Relaxed crystal structures

Hf2In4Ga (P4/mbm), relaxed in r2SCAN:
{"group": "P4/mbm", "cell": {"a": 10.124, "c": 3.035}, "sites": [["Hf", "4g", 0.1694, 0.6694, 0], ["In", "8j", 0.0674, 0.2103, 0.5], ["Ga", "2c", 0, 0.5, 0.5]]}

CaAgIn4 (Cmcm), relaxed in revTPSS:
{"group": "Cmcm", "cell": {"a": 4.537, "b": 16.916, "c": 7.518}, "sites": [["Ca", "4c", 0, 0.3734, 0.25], ["Ag", "4c", 0, 0.7274, 0.25], ["In", "4a", 0, 0, 0], ["In", "4c", 0, 0.5625, 0.25], ["In", "8f", 0, 0.1772, 0.0499]]}

KAg2In3 (Cmcm), relaxed in r2SCAN:
{"group": "Cmcm", "cell": {"a": 11.661, "b": 9.446, "c": 5.704}, "sites": [["K", "4c", 0, 0.1533, 0.25], ["Ag", "8e", 0.283, 0, 0], ["In", "4c", 0, 0.5655, 0.25], ["In", "8g", 0.1905, 0.7704, 0.25]]}

KAg2In3 (P6/mmm), relaxed in r2SCAN:
{"group": "P6/mmm", "cell": {"a": 6.135, "c": 4.669}, "sites": [["K", "1a", 0, 0, 0], ["Ag", "2c", "1/3", "2/3", 0], ["In", "3g", 0.5, 0, 0.5]]}
